Relaxed structures: P63/mmc Pt2Si3(0001) on P-6c2 BaTiSi3O9(0001)

6 cells of Pt2Si3(0001) on 2 of BaTiSi3O9(0001), with [1-100] along [11-20]; the film is strained by −1.9% and −1.9% in the plane and +1.6% along its normal. The learned potential PET-MAD placed the film on the substrate, for up to three pairs of terminations. DFT then relaxed up to 6 Å on each side of the interface, with the rest of the substrate held and the rest of the film rigid, and the same atoms of each slab alone.

The interface (8 Ba, 72 O, 24 Pt, 60 Si and 8 Ti atoms), relaxed in r2SCAN+rVV10:
172
Lattice="6.6303 0 0 0 11.4841 0 0 0 44.8" pbc="T T F"
O 3.287 9.592 6.614
O 6.511 2.586 6.711
O 5.566 5.208 6.898
Ti 6.35 3.944 7.817
Ba 0.018 0.508 7.877
Ba 3.499 5.801 7.903
Ti 3.304 9.646 8.257
O 0.952 5.213 8.87
O 4.174 11.181 8.93
O 4.8 3.751 8.968
O 4.162 8.155 9.009
O 1.562 9.628 8.964
O 0.729 2.524 9.171
Si 0.567 5.941 10.245
O 5.629 6.492 10.279
O 1.503 7.313 10.322
Si 3.819 0.321 10.399
O 2.272 0.823 10.404
Si 4.476 3.18 10.428
Si 4.982 7.986 10.407
Si 1.152 8.904 10.364
O 4.835 1.585 10.544
Si 1.607 2.352 10.472
O 6.168 9.096 10.477
O 2.867 3.378 10.614
O 0.883 5.139 11.613
O 4.175 10.841 11.627
O 5.099 3.976 11.665
O 4.054 8.08 11.706
O 1.754 9.635 11.657
O 0.744 2.346 11.828
Ba 0 0 12.805
Ti 0 3.828 12.805
Ba 3.315 5.742 12.805
Ti 3.315 9.57 12.805
O 5.883 2.409 13.909
O 1.603 3.89 13.909
O 5.775 5.185 13.909
O 2.568 8.151 13.909
O 4.918 9.633 13.909
O 2.46 10.927 13.909
Si 2.817 0.252 15.251
O 4.362 0.796 15.251
O 1.823 1.566 15.251
Si 5.003 2.313 15.251
Si 2.125 3.176 15.251
O 3.76 3.38 15.251
Si 6.132 5.994 15.251
O 1.047 6.538 15.251
O 5.138 7.308 15.251
Si 1.688 8.056 15.251
Si 5.44 8.918 15.251
O 0.445 9.122 15.251
O 5.883 2.409 16.593
O 1.603 3.89 16.593
O 5.775 5.185 16.593
O 2.568 8.151 16.593
O 4.918 9.633 16.593
O 2.46 10.927 16.593
Ba 0 0 17.697
Ti 0 3.828 17.697
Ba 3.315 5.742 17.697
Ti 3.315 9.57 17.697
O 0.747 2.409 18.801
O 5.028 3.89 18.801
O 0.855 5.185 18.801
O 4.062 8.151 18.801
O 1.713 9.633 18.801
O 4.171 10.927 18.801
Si 3.813 0.252 20.143
O 2.268 0.796 20.143
O 4.807 1.566 20.143
Si 1.627 2.313 20.143
Si 4.505 3.176 20.143
O 2.871 3.38 20.143
Si 0.498 5.994 20.143
O 5.583 6.538 20.143
O 1.492 7.308 20.143
Si 4.942 8.056 20.143
Si 1.19 8.918 20.143
O 6.186 9.122 20.143
O 0.736 2.415 21.478
O 5.037 3.848 21.518
O 0.813 5.211 21.506
O 4.057 8.133 21.478
O 1.728 9.585 21.501
O 4.179 10.915 21.465
Ba 0.03 0.045 22.585
Ti 0.024 3.836 22.606
Ti 3.347 9.56 22.566
Ba 3.403 5.797 22.655
O 1.746 3.958 23.504
O 5.013 9.712 23.568
O 2.461 10.9 23.597
O 6.127 2.428 23.889
O 5.813 5.045 23.872
O 2.811 8.196 23.877
Si 2.864 0.308 24.843
O 4.418 0.775 24.809
O 1.91 1.618 24.768
Si 2.252 3.194 24.798
O 5.234 7.34 24.785
Si 5.579 8.928 24.83
O 0.565 9.105 24.848
O 3.866 3.365 24.899
O 1.116 6.518 24.862
Si 5.071 2.266 25.094
Si 6.191 6.034 25.084
Si 1.766 8.02 25.088
O 1.613 3.873 26.118
O 5.041 9.599 26.194
O 2.456 11.062 26.218
Si 2.189 7.869 27.445
Si 5.436 2.152 27.489
Si 5.714 5.81 27.455
Si 1.994 3.852 27.707
Si 5.412 9.564 27.782
Si 2.248 11.454 27.788
Pt 4.284 4.141 28.581
Pt 4.299 7.5 28.642
Pt 4.523 0.201 28.733
Pt 0.934 1.881 28.685
Pt 1.244 5.937 28.666
Pt 1.048 9.586 28.743
Si 3.264 2.093 29.585
Si 6.549 3.969 29.557
Si 3.366 9.629 29.608
Si 6.528 7.646 29.904
Si 3.241 5.752 30.243
Si 6.595 11.483 30.18
Pt 1.125 1.884 31.418
Pt 4.383 3.783 31.369
Pt 0.99 5.641 31.395
Pt 4.366 7.668 31.404
Pt 1 9.53 31.436
Pt 4.346 11.356 31.433
Si 5.492 1.844 32.249
Si 2.193 3.801 32.308
Si 5.436 5.718 32.3
Si 2.127 7.599 32.28
Si 5.476 9.532 32.349
Si 2.151 11.44 32.311
Si 1.063 1.897 33.817
Si 4.378 3.811 33.817
Si 1.063 5.726 33.817
Si 4.378 7.639 33.817
Si 1.063 9.553 33.817
Si 4.378 11.467 33.817
Pt 5.482 1.897 34.741
Pt 2.167 3.811 34.741
Pt 5.482 5.725 34.741
Pt 2.167 7.639 34.741
Pt 5.482 9.553 34.741
Pt 2.167 11.467 34.741
Si 3.282 1.9 36.17
Si 6.597 3.814 36.17
Si 3.282 5.728 36.17
Si 6.597 7.642 36.17
Si 3.282 9.556 36.17
Si 6.597 11.47 36.17
Pt 5.497 1.9 37.483
Pt 2.182 3.814 37.483
Pt 5.497 5.728 37.483
Pt 2.182 7.642 37.483
Pt 5.497 9.556 37.483
Pt 2.182 11.47 37.483
Si 1.075 1.901 38.236
Si 4.39 3.815 38.236
Si 1.075 5.729 38.236
Si 4.39 7.643 38.236
Si 1.075 9.557 38.236
Si 4.39 11.471 38.236

The strained slab of P63/mmc Pt2Si3(0001) alone (24 Pt and 36 Si atoms), relaxed in r2SCAN+rVV10:
60
Lattice="6.6303 0 0 0 11.4841 0 0 0 24" pbc="T T F"
Si 5.248 1.827 6.88
Si 1.932 3.74 6.88
Si 5.248 5.654 6.88
Si 1.935 7.568 6.88
Si 5.25 9.483 6.881
Si 1.934 11.397 6.88
Pt 0.827 1.83 7.584
Pt 4.142 3.744 7.584
Pt 0.828 5.659 7.584
Pt 4.144 7.572 7.584
Pt 0.829 9.486 7.584
Pt 4.143 11.4 7.584
Si 3.044 1.788 8.976
Si 6.359 3.702 8.976
Si 3.044 5.616 8.976
Si 6.36 7.53 8.977
Si 3.045 9.444 8.977
Si 6.36 11.358 8.976
Pt 0.84 1.737 10.309
Pt 4.155 3.651 10.309
Pt 0.839 5.565 10.309
Pt 4.153 7.479 10.309
Pt 0.838 9.393 10.309
Pt 4.154 11.307 10.309
Si 5.26 1.747 11.252
Si 1.945 3.661 11.252
Si 5.259 5.575 11.252
Si 1.944 7.489 11.252
Si 5.259 9.403 11.252
Si 1.944 11.317 11.252
Si 0.836 1.769 12.74
Si 4.152 3.683 12.74
Si 0.836 5.598 12.74
Si 4.152 7.511 12.74
Si 0.836 9.425 12.74
Si 4.152 11.339 12.74
Pt 5.256 1.769 13.664
Pt 1.941 3.683 13.664
Pt 5.256 5.597 13.664
Pt 1.941 7.511 13.664
Pt 5.256 9.425 13.664
Pt 1.941 11.339 13.664
Si 3.056 1.772 15.093
Si 6.371 3.686 15.093
Si 3.056 5.6 15.093
Si 6.371 7.514 15.093
Si 3.056 9.428 15.093
Si 6.371 11.342 15.093
Pt 5.27 1.772 16.406
Pt 1.955 3.686 16.406
Pt 5.27 5.6 16.406
Pt 1.955 7.514 16.406
Pt 5.27 9.428 16.406
Pt 1.955 11.342 16.406
Si 0.849 1.773 17.159
Si 4.164 3.687 17.159
Si 0.849 5.601 17.159
Si 4.164 7.515 17.159
Si 0.849 9.429 17.159
Si 4.164 11.343 17.159

The interface (8 Ba, 72 O, 24 Pt, 60 Si and 8 Ti atoms), relaxed in r2SCAN+rVV10:
172
Lattice="6.6303 0 0 0 11.4841 0 0 0 44.8" pbc="T T F"
O 3.287 9.592 6.747
O 6.511 2.586 6.844
O 5.566 5.208 7.03
Ba 0.018 0.508 8.01
Ti 6.35 3.944 7.95
Ba 3.499 5.801 8.036
Ti 3.304 9.646 8.39
O 0.952 5.213 9.002
O 4.8 3.751 9.101
O 4.162 8.155 9.142
O 1.562 9.628 9.096
O 4.174 11.181 9.063
O 0.729 2.524 9.304
Si 0.567 5.941 10.378
O 5.629 6.492 10.411
Si 3.819 0.321 10.531
O 2.272 0.823 10.537
O 1.503 7.313 10.455
Si 4.982 7.986 10.539
Si 1.152 8.904 10.497
Si 1.607 2.352 10.605
Si 4.476 3.18 10.56
O 6.168 9.096 10.61
O 4.835 1.585 10.676
O 2.867 3.378 10.746
O 0.883 5.139 11.745
O 5.099 3.976 11.798
O 4.054 8.08 11.838
O 1.754 9.635 11.79
O 4.175 10.841 11.76
O 0.744 2.346 11.96
Ba 0 0 12.938
Ti 0 3.828 12.938
Ba 3.315 5.742 12.938
Ti 3.315 9.57 12.938
O 5.883 2.409 14.042
O 1.603 3.89 14.042
O 5.775 5.185 14.042
O 2.568 8.151 14.042
O 4.918 9.633 14.042
O 2.46 10.927 14.042
Si 2.817 0.252 15.384
O 4.362 0.796 15.384
O 1.823 1.566 15.384
Si 5.003 2.313 15.384
Si 2.125 3.176 15.384
O 3.76 3.38 15.384
Si 6.132 5.994 15.384
O 1.047 6.538 15.384
O 5.138 7.308 15.384
Si 1.688 8.056 15.384
Si 5.44 8.918 15.384
O 0.445 9.122 15.384
O 5.883 2.409 16.726
O 1.603 3.89 16.726
O 5.775 5.185 16.726
O 2.568 8.151 16.726
O 4.918 9.633 16.726
O 2.46 10.927 16.726
Ba 0 0 17.83
Ti 0 3.828 17.83
Ba 3.315 5.742 17.83
Ti 3.315 9.57 17.83
O 0.747 2.409 18.934
O 5.028 3.89 18.934
O 0.855 5.185 18.934
O 4.062 8.151 18.934
O 1.713 9.633 18.934
O 4.171 10.927 18.934
Si 3.813 0.252 20.276
O 2.268 0.796 20.276
O 4.807 1.566 20.276
Si 1.627 2.313 20.276
Si 4.505 3.176 20.276
O 2.871 3.38 20.276
Si 0.498 5.994 20.276
O 5.583 6.538 20.276
O 1.492 7.308 20.276
Si 4.942 8.056 20.276
Si 1.19 8.918 20.276
O 6.186 9.122 20.276
O 0.74 2.416 21.61
O 5.043 3.848 21.649
O 0.817 5.211 21.636
O 4.048 8.133 21.605
O 1.723 9.582 21.634
O 4.174 10.911 21.594
Ba 0.022 0.046 22.682
Ti 0.034 3.836 22.743
Ti 3.338 9.557 22.702
Ba 3.419 5.809 22.774
O 1.777 3.969 23.625
O 5.031 9.692 23.66
O 2.455 10.924 23.702
O 6.131 2.413 24.006
O 5.831 5.052 23.998
O 2.782 8.208 24.027
O 1.923 1.658 24.896
Si 2.297 3.225 24.926
O 5.216 7.345 24.907
Si 5.571 8.929 24.945
Si 2.842 0.327 24.956
O 4.405 0.764 24.95
O 0.553 9.107 25.033
O 3.913 3.37 25.056
O 1.095 6.517 25.07
Si 5.098 2.24 25.233
Si 6.161 6.034 25.233
Si 1.761 8.018 25.264
O 1.672 3.932 26.235
O 4.966 9.627 26.27
O 2.373 11.065 26.304
Si 5.491 2.071 27.607
Si 5.576 5.769 27.567
Si 2.221 7.846 27.615
Si 2.088 3.93 27.813
Si 5.364 9.658 27.847
Si 2.162 11.481 27.862
Pt 3.311 5.85 28.749
Pt 6.53 0.114 28.837
Pt 3.25 2 28.831
Pt 6.605 7.739 28.812
Pt 6.547 3.921 28.918
Pt 3.224 9.618 29.035
Si 1.037 2.009 29.832
Si 4.342 3.917 29.821
Si 1.091 5.838 29.76
Si 4.412 7.719 29.839
Si 4.335 0.088 29.855
Si 0.994 9.67 29.851
Si 3.295 5.838 31.232
Si 6.569 0.11 31.301
Si 3.269 2.019 31.29
Si 6.591 3.938 31.33
Si 6.607 7.729 31.276
Si 3.263 9.648 31.417
Pt 4.37 0.114 32.332
Pt 1.071 2.015 32.316
Pt 4.375 3.936 32.31
Pt 1.112 5.842 32.287
Pt 4.409 7.719 32.324
Pt 1.023 9.666 32.328
Si 2.148 0.094 33.676
Si 5.463 2.008 33.676
Si 2.148 3.922 33.676
Si 5.463 5.836 33.676
Si 2.148 7.75 33.676
Si 5.463 9.664 33.676
Pt 4.358 0.093 35.046
Pt 1.042 2.007 35.046
Pt 4.358 3.921 35.046
Pt 1.042 5.835 35.046
Pt 4.357 7.75 35.046
Pt 1.042 9.664 35.046
Si 6.567 0.094 35.86
Si 3.252 2.008 35.86
Si 6.567 3.922 35.86
Si 3.252 5.836 35.86
Si 6.567 7.75 35.86
Si 3.252 9.664 35.86
Si 4.353 0.092 37.54
Si 1.038 2.006 37.54
Si 4.353 3.92 37.54
Si 1.038 5.834 37.54
Si 4.353 7.748 37.54
Si 1.038 9.662 37.54
Pt 6.563 0.093 38.207
Pt 3.248 2.007 38.207
Pt 6.563 3.921 38.207
Pt 3.248 5.835 38.207
Pt 6.563 7.749 38.207
Pt 3.248 9.663 38.207

The strained slab of P63/mmc Pt2Si3(0001) alone (24 Pt and 36 Si atoms), relaxed in r2SCAN+rVV10:
60
Lattice="6.6303 0 0 0 11.4841 0 0 0 24" pbc="T T F"
Si 2.147 0.103 6.942
Si 5.463 2.017 6.942
Si 2.147 3.931 6.941
Si 5.463 5.844 6.942
Si 2.148 7.758 6.942
Si 5.463 9.673 6.941
Pt 6.57 0.103 7.777
Pt 3.255 2.017 7.776
Pt 6.57 3.931 7.777
Pt 3.255 5.845 7.777
Pt 6.57 7.759 7.777
Pt 3.255 9.673 7.776
Si 4.363 0.102 8.781
Si 1.048 2.016 8.781
Si 4.363 3.93 8.781
Si 1.048 5.844 8.781
Si 4.363 7.758 8.781
Si 1.048 9.672 8.781
Si 6.58 0.098 10.275
Si 3.265 2.012 10.275
Si 6.58 3.926 10.275
Si 3.265 5.84 10.275
Si 6.58 7.754 10.275
Si 3.265 9.668 10.275
Pt 4.372 0.098 11.189
Pt 1.057 2.011 11.189
Pt 4.372 3.925 11.189
Pt 1.057 5.84 11.189
Pt 4.372 7.753 11.189
Pt 1.057 9.668 11.189
Si 2.157 0.097 12.559
Si 5.473 2.011 12.559
Si 2.157 3.925 12.559
Si 5.473 5.839 12.559
Si 2.157 7.753 12.559
Si 5.473 9.668 12.559
Pt 4.367 0.097 13.93
Pt 1.052 2.011 13.93
Pt 4.367 3.925 13.93
Pt 1.052 5.839 13.93
Pt 4.367 7.753 13.93
Pt 1.052 9.667 13.93
Si 6.576 0.097 14.743
Si 3.261 2.011 14.743
Si 6.576 3.925 14.743
Si 3.261 5.839 14.743
Si 6.576 7.753 14.743
Si 3.261 9.667 14.743
Si 4.362 0.096 16.424
Si 1.047 2.01 16.424
Si 4.362 3.924 16.424
Si 1.047 5.838 16.424
Si 4.362 7.752 16.424
Si 1.047 9.666 16.424
Pt 6.572 0.097 17.091
Pt 3.257 2.011 17.091
Pt 6.572 3.925 17.091
Pt 3.257 5.839 17.091
Pt 6.572 7.753 17.091
Pt 3.257 9.667 17.091

The interface (8 Ba, 72 O, 24 Pt, 60 Si and 8 Ti atoms), relaxed in r2SCAN+rVV10:
172
Lattice="6.6303 0 0 0 11.4841 0 0 0 44.8" pbc="T T F"
O 3.554 8.343 6.934
O 0.814 4.383 7.002
O 2.045 10.373 6.969
O 0.05 8.93 7.19
O 5.469 6.7 7.341
O 4.035 0.844 7.355
O 1.56 1.617 7.425
O 3.432 3.437 7.473
Si 5.13 8.36 7.524
Si 1.844 8.667 7.465
O 1.502 6.851 7.59
Si 2.491 0.216 7.735
Si 1.742 3.242 7.747
Si 0.216 5.853 7.718
Si 4.442 2.274 7.924
O 5.651 2.464 8.865
O 4.833 9.119 8.997
O 6.265 5.265 9.127
O 2.113 8.742 9.086
O 1.713 3.599 9.3
O 2.567 11.393 9.307
Ba 3.454 5.965 9.736
Ba 0.005 11.218 10.121
Ti 3.322 9.61 10.187
Ti 0.069 3.872 10.337
O 0.674 2.356 11.341
O 5.024 3.901 11.273
O 4.02 8.14 11.309
O 4.236 10.914 11.314
O 0.936 5.13 11.369
O 1.758 9.71 11.386
Si 3.813 0.252 12.646
O 2.268 0.796 12.646
O 4.807 1.566 12.646
Si 1.627 2.313 12.646
Si 4.505 3.176 12.646
O 2.871 3.38 12.646
Si 0.498 5.994 12.646
O 5.583 6.538 12.646
O 1.492 7.308 12.646
Si 4.942 8.056 12.646
Si 1.19 8.918 12.646
O 6.186 9.122 12.646
O 0.747 2.409 13.988
O 5.028 3.89 13.988
O 0.855 5.185 13.988
O 4.062 8.151 13.988
O 1.713 9.633 13.988
O 4.171 10.927 13.988
Ba 0 0 15.092
Ti 0 3.828 15.092
Ba 3.315 5.742 15.092
Ti 3.315 9.57 15.092
O 5.883 2.409 16.196
O 1.603 3.89 16.196
O 5.775 5.185 16.196
O 2.568 8.151 16.196
O 4.918 9.633 16.196
O 2.46 10.927 16.196
Si 2.817 0.252 17.538
O 4.362 0.796 17.538
O 1.823 1.566 17.538
Si 5.003 2.313 17.538
Si 2.125 3.176 17.538
O 3.76 3.38 17.538
Si 6.132 5.994 17.538
O 1.047 6.538 17.538
O 5.138 7.308 17.538
Si 1.688 8.056 17.538
Si 5.44 8.918 17.538
O 0.445 9.122 17.538
O 5.883 2.409 18.881
O 1.603 3.89 18.881
O 5.775 5.185 18.881
O 2.568 8.151 18.881
O 4.918 9.633 18.881
O 2.46 10.927 18.881
Ba 0 0 19.985
Ti 0 3.828 19.985
Ba 3.315 5.742 19.985
Ti 3.315 9.57 19.985
O 4.981 3.859 21.003
O 0.679 2.399 21.111
O 0.841 5.195 21.091
O 4.04 8.138 21.105
O 1.701 9.621 21.066
O 4.151 10.893 21.147
Si 4.445 3.161 22.338
O 2.826 3.368 22.336
O 2.238 0.79 22.42
O 4.769 1.562 22.448
Si 1.592 2.305 22.431
O 5.605 6.543 22.428
Si 4.957 8.046 22.418
Si 1.166 8.942 22.419
O 6.168 9.14 22.394
Si 3.779 0.24 22.476
Si 0.521 5.997 22.451
O 1.489 7.337 22.473
O 4.963 3.969 23.629
O 1.667 9.732 23.737
O 0.763 2.43 23.798
O 0.893 5.149 23.761
O 4.118 8.161 23.797
O 4.105 10.946 23.856
Ti 6.438 3.834 24.764
Ti 3.225 9.482 24.806
Ba 6.557 0.078 24.926
Ba 3.263 5.75 24.945
O 5.642 2.46 25.799
O 5.783 5.254 25.821
O 2.337 8.135 25.795
Si 5.188 9.342 27.102
Si 2.447 11.268 27.101
Si 1.949 3.587 27.19
Si 5.356 2.146 27.397
Si 5.688 5.628 27.425
Si 2.025 7.863 27.403
Pt 0.96 1.52 28.223
Pt 0.766 9.735 28.247
Pt 4.597 0.005 28.284
Pt 4.109 3.945 28.346
Pt 1.243 5.729 28.331
Pt 4.258 7.379 28.307
Si 3.193 1.832 29.208
Si 6.619 3.725 29.238
Si 3.229 9.559 29.161
Si 6.545 7.672 29.279
Si 0.033 0.007 29.92
Si 3.358 5.767 29.959
Pt 1.233 1.991 31.013
Pt 4.563 7.737 31.046
Pt 1.309 9.632 31.022
Pt 4.491 0.101 31.067
Pt 4.627 3.905 31.059
Pt 1.177 5.869 31.081
Si 5.653 1.966 31.95
Si 2.343 3.913 31.902
Si 5.67 9.66 31.907
Si 2.295 0.083 31.957
Si 5.618 5.83 31.972
Si 2.346 7.72 31.959
Si 4.5 0.057 33.457
Si 1.184 1.971 33.457
Si 4.5 3.885 33.457
Si 1.184 5.799 33.457
Si 4.5 7.713 33.457
Si 1.184 9.627 33.457
Pt 2.288 0.057 34.381
Pt 5.604 1.971 34.381
Pt 2.288 3.885 34.381
Pt 5.604 5.799 34.381
Pt 2.288 7.713 34.381
Pt 5.604 9.627 34.381
Si 0.089 0.06 35.81
Si 3.404 1.974 35.81
Si 0.089 3.888 35.81
Si 3.404 5.802 35.81
Si 0.089 7.716 35.81
Si 3.404 9.63 35.81
Pt 2.303 0.06 37.123
Pt 5.619 1.974 37.123
Pt 2.303 3.888 37.123
Pt 5.619 5.802 37.123
Pt 2.303 7.716 37.123
Pt 5.619 9.63 37.123
Si 4.512 0.061 37.877
Si 1.197 1.975 37.877
Si 4.512 3.889 37.877
Si 1.197 5.803 37.877
Si 4.512 7.717 37.877
Si 1.197 9.631 37.877
